Relaxed surfaces of NTi2S2 (P-3m1)

Miller indices refer to the conventional cell with roughly a = 3.2 Å, c = 8.5 Å. A slab's termination, or an adsorbate's site, needn't be the most stable one. Unless it was free, the lattice is the bulk crystal's, which may come from another functional.

A (0001) slab (1 N, 2 S and 2 Ti atoms), relaxed in RPBE:
5
Lattice="3.1826 0 0 -1.5913 2.7562 0 0 0 20.1392" pbc="T T F"
S 0 1.837 7.332
Ti 1.591 0.919 8.883
N 0 0 10.07
Ti 0 1.837 11.256
S 1.591 0.919 12.807

A (0001) slab with H added as an adsorbate (1 H, 4 N, 8 S and 8 Ti atoms), relaxed in RPBE with the first 12 atoms held:
21
Lattice="6.3651 0 0 -3.1826 5.5124 0 0 0 20.1392" pbc="T T F"
S 0 1.837 6.082
S 3.183 1.837 6.082
S -1.591 4.594 6.082
S 1.591 4.594 6.082
Ti 1.591 0.919 7.633
Ti 4.774 0.919 7.633
Ti 0 3.675 7.633
Ti 3.183 3.675 7.633
N 0 0 8.82
N 3.183 0 8.82
N -1.591 2.756 8.82
N 1.591 2.756 8.82
Ti -0.055 1.869 9.98
Ti 3.238 1.869 9.981
Ti -1.592 4.53 9.98
Ti 1.591 4.593 9.976
S 1.593 0.919 11.47
S 4.773 0.915 11.562
S 0.004 3.677 11.561
S 3.179 3.676 11.562
H 1.589 0.917 12.824

A (0001) slab with H added as an adsorbate (1 H, 4 N, 8 S and 8 Ti atoms), relaxed in RPBE with the first 12 atoms held:
21
Lattice="6.3651 0 0 -3.1826 5.5124 0 0 0 20.1392" pbc="T T F"
S 0 1.837 6.082
S 3.183 1.837 6.082
S -1.591 4.594 6.082
S 1.591 4.594 6.082
Ti 1.591 0.919 7.633
Ti 4.774 0.919 7.633
Ti 0 3.675 7.633
Ti 3.183 3.675 7.633
N 0 0 8.82
N 3.183 0 8.82
N -1.591 2.756 8.82
N 1.591 2.756 8.82
Ti 3.229 1.828 9.975
Ti -0.032 1.853 9.983
Ti -1.584 4.554 9.957
Ti 1.593 4.593 9.984
S -0.01 3.688 11.545
S 4.781 0.912 11.554
S 3.172 3.651 11.56
S 1.577 1.079 11.706
H -1.951 5.259 11.958
